Relaxed surfaces of HgZn7Te8 (F-43m)

Miller indices refer to the conventional cell with roughly a = 12.4 Å. A slab's termination, or an adsorbate's site, needn't be the most stable one. Unless it was free, the lattice is the bulk crystal's, which may come from another functional.

A (110) slab (3 Hg, 24 Te and 21 Zn atoms), relaxed in r2SCAN with the first 16 atoms held:
48
Lattice="8.729 0 0 0 12.3446 0 0 0 25.2642" pbc="T T F"
Te 4.364 4.564 11.494
Zn 2.174 3.086 11.596
Zn 6.555 3.086 11.596
Te 0 4.629 11.588
Zn 2.191 9.258 11.579
Zn 6.538 9.258 11.579
Te 4.364 10.801 11.587
Te 0 10.736 11.68
Zn 0 0.012 13.77
Zn 4.364 0 13.77
Te 2.182 1.543 13.77
Te 6.547 1.543 13.77
Zn 0 6.16 13.77
Hg 4.364 6.172 13.77
Te 2.089 7.781 13.77
Te 6.64 7.781 13.77
Te 0 10.656 6.834
Te 4.364 4.798 7.047
Te 0 4.756 7.119
Te 4.364 10.889 7.139
Zn 2.208 3.57 7.798
Zn 6.521 3.57 7.798
Zn 2.19 9.613 7.757
Zn 6.539 9.613 7.757
Hg 0 12.154 9.203
Zn 4.364 6.125 9.321
Te 2.242 1.559 9.425
Te 6.487 1.559 9.425
Zn 0 6.124 9.365
Zn 4.364 12.308 9.362
Te 2.183 7.666 9.469
Te 6.546 7.666 9.469
Te 0 4.563 15.898
Te 0 10.721 15.852
Te 4.364 10.782 15.918
Zn 2.175 3.003 16.034
Zn 6.554 3.003 16.034
Te 4.364 4.507 16.03
Zn 2.184 9.222 16.01
Zn 6.545 9.222 16.01
Zn 0 6.596 17.509
Zn 4.364 6.594 17.546
Zn 4.364 0.44 17.561
Hg 0 0.427 17.685
Te 2.18 7.81 18.224
Te 6.549 7.81 18.224
Te 2.298 1.756 18.353
Te 6.431 1.756 18.353

A (100) slab (2 Hg, 16 Te and 14 Zn atoms), relaxed in r2SCAN:
32
Lattice="8.729 0 0 0 8.729 0 0 0 26.6046" pbc="T T F"
Te 2.318 0.257 8.415
Te 6.411 8.472 8.415
Zn 6.5 2.178 8.493
Zn 2.229 6.551 8.493
Te 2.167 4.124 8.731
Te 6.562 4.605 8.731
Hg 0 0 10.077
Zn 4.364 0 10.145
Zn 0 4.364 10.308
Zn 4.364 4.364 10.275
Te 4.389 2.145 11.75
Te 8.709 2.216 11.845
Te 0.02 6.513 11.845
Te 4.34 6.584 11.75
Zn 2.211 2.154 13.272
Zn 6.518 2.154 13.333
Zn 2.211 6.575 13.333
Zn 6.518 6.575 13.272
Te 2.148 4.345 14.759
Te 6.581 4.384 14.759
Te 2.219 0.024 14.854
Te 6.509 8.705 14.854
Zn 0 0 16.33
Zn 0 4.364 16.296
Zn 4.364 0 16.46
Hg 4.364 4.364 16.528
Te 8.489 2.198 17.874
Te 0.24 6.531 17.874
Zn 2.186 2.136 18.112
Zn 6.543 6.593 18.112
Te 4.622 2.047 18.189
Te 4.107 6.682 18.189

A (331) slab (4 Hg, 32 Te and 28 Zn atoms), relaxed in r2SCAN with the first 25 atoms held:
64
Lattice="8.729 0 0 4.3645 19.0243 0 0 0 24.5497" pbc="T T F"
Te 4.364 17.98 10.083
Hg 4.364 7.009 10.331
Zn 8.729 6.997 10.334
Zn 6.555 16.519 10.323
Zn 10.903 16.519 10.323
Te 8.729 11.93 11.318
Te 2.182 2.503 11.393
Te 6.547 2.503 11.393
Te 4.364 12.015 11.393
Zn 4.364 1.001 11.747
Zn 8.729 1.013 11.744
Zn 6.538 10.515 11.756
Zn 10.92 10.515 11.756
Te 8.729 6.007 12.809
Te 6.454 15.584 12.794
Te 11.004 15.584 12.794
Te 4.364 5.965 12.915
Zn 2.174 4.504 13.155
Zn 6.555 4.504 13.155
Zn 4.364 14.006 13.166
Hg 8.729 14.018 13.163
Te 4.364 18.939 14.15
Te 4.364 0 14.226
Te 2.183 9.512 14.225
Te 6.546 9.512 14.225
Te 2.317 1.762 6.986
Te 6.412 1.762 6.986
Te 8.729 11.269 7.042
Te 4.364 11.24 7.111
Hg 8.729 0.682 7.867
Zn 4.364 0.667 8.044
Zn 6.568 10.268 8.004
Zn 10.89 10.268 8.004
Te 4.364 5.082 8.378
Te 8.729 5.127 8.541
Te 6.545 14.675 8.524
Te 10.913 14.675 8.524
Zn 2.19 3.701 8.825
Zn 6.539 3.701 8.825
Zn 8.729 13.265 8.81
Zn 4.364 13.251 8.865
Te 2.082 8.602 10.022
Te 6.647 8.602 10.022
Te 8.729 18.036 10.069
Zn 4.364 7.986 14.647
Zn 8.729 7.976 14.598
Zn 6.551 17.486 14.621
Zn 10.907 17.486 14.621
Zn 4.364 2.24 15.413
Zn 6.579 11.738 15.428
Zn 10.879 11.738 15.428
Hg 8.729 2.193 15.542
Te 4.364 13.061 15.732
Te 2.279 3.694 15.811
Te 6.45 3.694 15.811
Te 8.729 12.872 16.244
Zn 8.729 15.405 16.765
Zn 4.364 15.452 16.769
Zn 2.217 6.071 16.864
Zn 6.512 6.071 16.864
Te 8.729 7.323 17.195
Te 6.558 16.73 17.166
Te 10.9 16.73 17.166
Te 4.364 7.411 17.267

A (210) slab (4 Hg, 32 Te and 28 Zn atoms), relaxed in r2SCAN with the first 28 atoms held:
64
Lattice="12.3446 0 0 -6.1723 13.8017 0 0 0 28.0837" pbc="T T F"
Te 1.609 10.322 11.883
Te 4.564 3.362 12.001
Te -1.543 3.45 11.972
Te -4.629 10.351 11.971
Zn -0.012 1.38 12.662
Zn 6.185 1.38 12.662
Zn -3.086 8.287 12.651
Zn 3.086 8.276 12.673
Te -1.609 13.2 13.322
Te 1.543 6.211 13.352
Te 7.781 6.24 13.44
Te 4.629 13.112 13.352
Zn 9.258 4.13 14.036
Zn 3.086 4.152 14.047
Hg 0 11.041 14.042
Zn 6.172 11.041 14.042
Te 1.609 2.041 14.644
Te 7.716 2.07 14.732
Te 4.629 8.971 14.732
Te -1.609 8.883 14.761
Zn 9.258 0.005 15.411
Zn 0.012 6.901 15.422
Zn 6.16 6.901 15.422
Zn -3.086 13.796 15.433
Te 4.629 4.831 16.112
Te -1.609 4.919 16.083
Te -4.629 11.732 16.112
Te 1.609 11.761 16.2
Te 1.129 8.936 7.717
Hg 10.523 2.059 8.474
Zn 2.841 10.521 8.492
Zn 2.303 7.062 9.053
Te 1.248 4.774 9.156
Te 4.632 12.085 9.185
Te -1.009 12.277 9.474
Zn -0.187 9.731 10.029
Te 7.171 0.286 10.376
Zn 2.507 2.94 10.436
Te 4.489 7.769 10.372
Zn 5.693 10.099 10.416
Te 1.362 0.643 10.484
Te -1.7 7.666 10.535
Zn -3.073 12.638 11.234
Zn -0.17 5.61 11.327
Zn 2.965 12.513 11.323
Hg 5.817 5.754 11.663
Hg -0.341 2.539 16.421
Zn 6.003 2.718 16.741
Zn -3.163 9.527 16.843
Zn 3.026 9.542 16.757
Te 4.431 0.767 17.532
Te 1.652 7.38 17.478
Zn 8.682 5.357 17.63
Te 7.529 7.639 17.587
Te 10.672 0.515 17.7
Zn 5.712 11.988 17.676
Zn -0.259 12.524 18.06
Zn -0.093 8.925 18.248
Te 7.437 3.525 18.912
Te 4.635 10.03 18.93
Te -1.811 10.512 18.945
Zn 8.508 1.252 19.023
Zn 2.869 11.635 19.588
Te 1.142 13.201 20.361
